Crystal record: FrNaLiP (Pmn21)

This crystal was derived from FrNa2P (Pmmn; itself a constructed crystal) by replacing 50% of the Na by Li in an ordered pattern.

Method
PBEsol: plane-wave DFT (VASP), gave the structure
HSE06: hybrid DFT (VASP), relaxed for itself
PET-MAD-S 1.6: machine-learned potential, relaxed for itself

Computing times, on virtual CPUs of a shared Intel Xeon server
Method | k-points | One run
PBEsol (VASP) | 5×4×4 | 2.1 min on 1 CPU
r2SCAN (VASP) | 5×4×4 | 5.7 min on 1 CPU
r2SCANh (VASP) | 3×2×2 | 5.4 min on 2 CPUs
HSE06 (VASP) | 4×3×3 | 5.1 min on 16 CPUs
PET-MAD-S 1.6 | n/a | under 1 s on 1 CPU
One run is the wall time to compute the 8-atom cell from scratch, at fixed geometry with those k-points, plus any analysis of its bands, orbitals and charges, which differs between methods. Semilocal runs correct the energies, forces and stresses of HSE06 (VASP) for a coarse k-mesh, and a single run's time leaves them out.

The formation energy's elemental references include orthorhombic P. The HSE06 k-mesh is coarse, which can put its gap about 0.1 eV off.

Properties
Method | Band gap (eV) | Formation energy (eV/atom) | Volume per atom (Å³) | Bulk modulus (GPa)
PBEsol | 0.34 | −0.335 | 28.41 | 18
HSE06 | 0.95 | −0.367 | 29.37 | n/a
PET-MAD-S 1.6 | n/a | −0.454 | 29.04 | n/a

In PBEsol the gap is indirect; the valence edge is mainly P p; the conduction edge is mainly Fr s and P s. The hybrid r2SCANh in the program VASP disagrees on the band gap, giving 1.25 eV. mBEEF in the program VASP has no result, as its relaxation didn't settle in 14 steps.

Stability
At 0 K, PBEsol finds no imaginary vibration at the zone centre, though PET-MAD-S 1.6 finds almost no stiffness against one strain. Its PBEsol energy of mixing from FrNa2P and FrLi2P in the Pmmn structure is +50 meV/atom.

Structure
{"space_group": "Pmn21 (No. 31)", "abc_angstrom": [4.691, 7.05, 6.873], "angles": [90, 90, 90], "sites": [["Li", "2a", 0, 0.4154, 0.7976], ["Na", "2a", 0, 0.3901, 0.2038], ["P", "2a", 0, 0.6622, 0.4909], ["Fr", "2a", 0, 0.9145, 0.0077]]}